Relaxed point defects in Cu2ZnSiTeS3 (Cm)

Each is one defect in a periodic cell, named by the atoms that it adds and removes. Nearby atoms may have rearranged, and its site needn't be the most stable one. Unless it was free, the lattice is the bulk crystal's, which may come from another functional.

Ni in place of one Cu atom (Cu11NiS18Si6Te6Zn6, charge +1, atomic moments summing to 1.8 μB), relaxed in r2SCAN:
48
Lattice="7.6379 -3.7822 -5.4217 3.9459 -7.5644 5.4371 -3.9459 -7.5644 -5.4371" pbc="T T T"
S 3.834 -7.558 -7.005
Te 3.664 -11.358 -6.819
Cu -0.078 -9.713 -5.451
Cu 3.805 -13.489 -5.438
Cu 3.774 -9.226 -5.427
Cu 3.768 -5.915 -5.406
S 5.78 -17.145 -4.217
S 1.849 -13.368 -4.219
S 5.709 -13.091 -4.197
S -2.012 -9.608 -4.212
S 5.701 -9.6 -4.2
S 1.832 -9.329 -4.2
S 1.81 -5.824 -4.203
S -2.045 -5.52 -4.184
S 5.711 -5.539 -4.21
Zn 5.858 -15.109 -2.915
Si 9.471 -15.091 -2.886
Zn 1.997 -11.354 -2.924
Si 5.625 -11.343 -2.906
Zn -1.883 -7.58 -2.92
Si 1.757 -7.576 -2.917
Zn 5.843 -7.576 -2.922
Zn 1.992 -3.784 -2.939
Si 5.658 -3.794 -2.924
S 3.921 -11.343 -1.585
S 0.052 -7.566 -1.589
S 7.788 -7.57 -1.593
S 3.943 -3.773 -1.629
Te 3.74 -15.139 -1.397
Te -0.118 -11.383 -1.373
Te 7.604 -11.357 -1.384
Te 3.735 -7.556 -1.402
Te -0.115 -3.76 -1.397
Ni 0.064 -13.566 -0.054
Cu 3.834 -13.014 0.001
Cu 3.884 -9.683 -0.002
Cu 0.007 -9.222 -0.015
Cu 7.788 -9.217 0.004
Cu 0.003 -5.9 -0.012
Cu 3.877 -5.416 -0.02
Cu 0.004 -1.593 -0.033
S 1.933 -9.596 1.21
S 5.82 -9.32 1.209
S 1.932 -5.525 1.211
Zn 2.009 -7.563 2.458
Si 5.747 -7.564 2.473
Si 1.844 -3.792 2.508
S 3.99 -7.584 3.77

Ni in place of one Cu atom (Cu11NiS18Si6Te6Zn6, atomic moments summing to 0.9 μB), loosely relaxed in r2SCAN:
48
Lattice="7.6379 -3.7822 -5.4217 3.9459 -7.5644 5.4371 -3.9459 -7.5644 -5.4371" pbc="T T T"
S 3.836 -7.564 -7.02
Te 3.666 -11.346 -6.832
Cu 3.794 -13.473 -5.432
Cu -0.081 -9.685 -5.438
Cu 3.769 -9.226 -5.425
Cu 3.781 -5.91 -5.412
S 5.723 -17.157 -4.217
S 1.843 -13.383 -4.222
S 5.708 -13.099 -4.201
S -2.014 -9.608 -4.195
S 5.7 -9.6 -4.206
S 1.831 -9.325 -4.193
S 1.831 -5.821 -4.198
S 5.71 -5.527 -4.2
Zn 5.85 -15.144 -2.923
Zn 1.988 -11.365 -2.926
Si 5.628 -11.348 -2.917
Si 1.757 -7.571 -2.912
Zn 5.847 -7.568 -2.929
Zn -1.881 -7.544 -2.947
Zn 1.986 -3.783 -2.929
Si 5.634 -3.772 -2.914
S 3.926 -11.348 -1.598
S 0.05 -7.573 -1.592
S 7.778 -7.567 -1.589
S 3.923 -3.772 -1.604
Te 3.753 -15.128 -1.403
Te -0.114 -11.39 -1.388
Te 7.607 -11.358 -1.397
Te 3.744 -7.572 -1.404
Te -0.116 -3.765 -1.411
Ni 0.004 -13.553 -0.032
Cu 3.852 -12.999 0.01
Cu 3.877 -9.699 0.005
Cu 0.008 -9.245 -0.022
Cu 7.742 -9.23 0.009
Cu 0.002 -5.896 -0.02
Cu 3.866 -5.439 -0.013
Cu 0.005 -1.589 -0.033
S 1.893 -13.09 1.197
S 1.929 -9.606 1.222
S 5.793 -9.319 1.229
S 1.926 -5.543 1.216
Si 1.844 -11.354 2.514
Zn 2.061 -7.58 2.496
Si 5.723 -7.563 2.51
Si 1.839 -3.804 2.515
S 3.999 -7.517 3.829

Ni in place of one Cu atom (Cu23NiS36Si12Te12Zn12, charge -1), relaxed in r2SCAN:
96
Lattice="-11.6684 0 -5.4474 -0.1693 7.5644 -10.864 -0.1693 -7.5644 -10.864" pbc="T T T"
Zn -9.973 0.054 -24.712
S -8.018 0.002 -23.352
Te -4.312 0.004 -23.144
Cu -11.914 -2.117 -21.75
Cu -11.913 2.127 -21.757
Cu -8.061 -1.644 -21.745
Cu -8.045 1.656 -21.744
S -6.137 -2.025 -20.519
S -9.997 -1.745 -20.516
S -9.993 1.762 -20.521
S -6.123 2.03 -20.516
Zn -9.897 -3.787 -19.22
Si -10.083 0.008 -19.237
Zn -5.992 0.005 -19.235
Si -2.354 0.03 -19.246
Zn -9.864 3.789 -19.239
S -7.929 -3.784 -17.91
S -11.784 0.003 -17.91
S -4.07 0.003 -17.906
S -7.924 3.785 -17.906
Te -4.251 -3.783 -17.708
Te -8.105 0 -17.717
Te -0.381 0.002 -17.718
Te -4.229 3.783 -17.727
Ni -11.81 -5.925 -16.3
Cu -7.992 -5.427 -16.289
Cu -7.968 -2.13 -16.307
Cu -11.834 -1.683 -16.338
Cu -4.115 -1.648 -16.309
Cu -11.827 1.673 -16.326
Cu -4.104 1.66 -16.307
Cu -7.97 2.127 -16.31
Cu -7.967 5.447 -16.31
Cu -11.831 5.984 -16.292
S -9.976 -5.547 -15.151
S -6.049 -5.813 -15.081
S -9.916 -2.032 -15.092
S -2.195 -2.008 -15.089
S -6.049 -1.755 -15.08
S -6.048 1.757 -15.081
S -9.909 2.025 -15.084
S -2.183 2.028 -15.078
S -9.91 5.535 -15.087
S -6.044 5.811 -15.083
Si -9.998 -3.823 -13.833
Zn -5.906 -3.79 -13.788
Si -2.245 -3.763 -13.781
Zn -9.778 -0.017 -13.811
Si -6.135 0 -13.798
Zn -2.046 -0.002 -13.803
Si -9.995 3.79 -13.806
Zn -5.914 3.789 -13.799
Si -2.266 3.784 -13.794
S -11.701 -3.784 -12.495
S -3.969 -3.786 -12.466
S -7.838 0.001 -12.476
S -11.696 3.78 -12.479
S -3.975 3.78 -12.471
Te -8.022 -3.786 -12.291
Te -4.158 -0.003 -12.279
Te -8.022 3.784 -12.279
Te -0.298 3.82 -12.259
Te -0.293 -3.847 -12.218
Cu -11.741 -2.138 -10.887
Cu -4.015 -2.131 -10.87
Cu -7.886 -1.662 -10.882
Cu -7.882 1.657 -10.874
Cu -11.742 2.128 -10.877
Cu -4.021 2.125 -10.872
Cu -4.021 5.442 -10.873
Cu -3.985 -5.445 -10.849
S -2.02 -5.824 -9.706
S -5.964 -2.031 -9.651
S -9.823 -1.762 -9.66
S -9.822 1.752 -9.653
S -2.095 -1.759 -9.647
S -2.099 1.756 -9.644
S -5.96 2.028 -9.649
S -2.108 5.803 -9.637
Si -6.047 -3.785 -8.363
Zn -1.951 -3.842 -8.41
Zn -5.841 -0.007 -8.357
Si -2.184 -0.007 -8.364
Si -6.059 3.786 -8.366
Zn -1.967 3.792 -8.36
Si -9.948 -0.003 -8.347
S -3.89 0.003 -7.04
S -11.613 0.08 -6.992
Te -7.948 0.009 -6.844
Te -0.214 -0.003 -6.838
Cu -3.936 -1.659 -5.445
Cu -3.931 1.657 -5.433
S -2.018 -2.027 -4.212
S -2.013 2.038 -4.209
Si -5.962 0.003 -2.925
Zn -1.832 0.013 -2.91
